Relaxed point defects in KNd2CuS4 (Cmcm)

Each is one defect in a periodic cell, named by the atoms that it adds and removes. Nearby atoms may have rearranged, and its site needn't be the most stable one. Unless it was free, the lattice is the bulk crystal's, which may come from another functional.

One S vacancy (Cu10K10Nd20S39), relaxed in r2SCAN:
79
Lattice="-10.1674 -6.9389 0 10.1674 -6.9389 0 0 -13.8778 14.0075" pbc="T T T"
S -0.002 -13.883 0.008
S -2.027 -6.91 0.087
S 2.023 -6.91 0.087
Nd -0.002 -8.833 0.772
Nd -8.139 -8.821 0.875
Nd -4.079 -8.79 0.935
Nd 4.075 -8.79 0.935
Nd 8.134 -8.821 0.875
S -6.109 -10.6 1.629
S -2.032 -10.574 1.629
S 2.027 -10.574 1.629
S 6.105 -10.6 1.629
S -0.002 -3.68 1.631
Cu -0.002 -16.159 3.502
S -2.015 -14.872 3.502
S 2.01 -14.872 3.502
K -0.002 -12.499 3.502
K -4.016 -12.353 3.502
K 4.012 -12.353 3.502
Cu -1.205 -9.455 3.502
Cu 1.2 -9.455 3.502
Cu -6.131 -9.192 3.502
Cu 6.126 -9.192 3.502
S -4.201 -7.843 3.502
S 4.196 -7.843 3.502
K -2.076 -5.502 3.502
K 2.071 -5.502 3.502
S -0.002 -17.558 5.373
S -6.109 -10.6 5.375
S -2.032 -10.574 5.375
S 2.027 -10.574 5.375
S 6.105 -10.6 5.375
Nd -2.033 -15.76 6.129
Nd 2.028 -15.76 6.129
Nd -6.093 -15.729 6.069
Nd 6.088 -15.729 6.069
Nd -0.002 -8.833 6.232
S -8.145 -13.849 6.917
S 8.14 -13.849 6.917
S -4.063 -13.888 7.023
S -0.002 -13.883 6.996
S 4.058 -13.888 7.023
Nd -0.002 -18.944 7.877
Nd -6.094 -12.003 7.871
Nd -2.041 -12.016 7.866
Nd 2.036 -12.016 7.866
Nd 6.089 -12.003 7.871
S -6.109 -17.157 8.608
S -2.035 -17.168 8.63
S 2.03 -17.168 8.63
S 6.104 -17.157 8.608
S -0.002 -10.233 8.645
K -2.053 -22.312 10.506
K 2.049 -22.312 10.506
S -0.002 -19.859 10.506
S -4.07 -19.834 10.506
S 4.065 -19.834 10.506
Cu -2.032 -18.567 10.506
Cu 2.028 -18.567 10.506
Cu -6.102 -18.54 10.506
Cu 6.097 -18.54 10.506
K -4.072 -15.36 10.506
K -0.002 -15.359 10.506
K 4.067 -15.36 10.506
S -2.043 -12.895 10.506
S 2.038 -12.895 10.506
Cu -0.002 -11.658 10.506
S -0.002 -24.111 12.367
S -6.109 -17.157 12.404
S -2.035 -17.168 12.381
S 2.03 -17.168 12.381
S 6.104 -17.157 12.404
Nd -8.131 -18.955 13.146
Nd 8.126 -18.955 13.146
Nd -4.078 -18.942 13.14
Nd -0.002 -18.944 13.135
Nd 4.074 -18.942 13.14
S -6.109 -20.827 13.989
S 6.105 -20.827 13.989
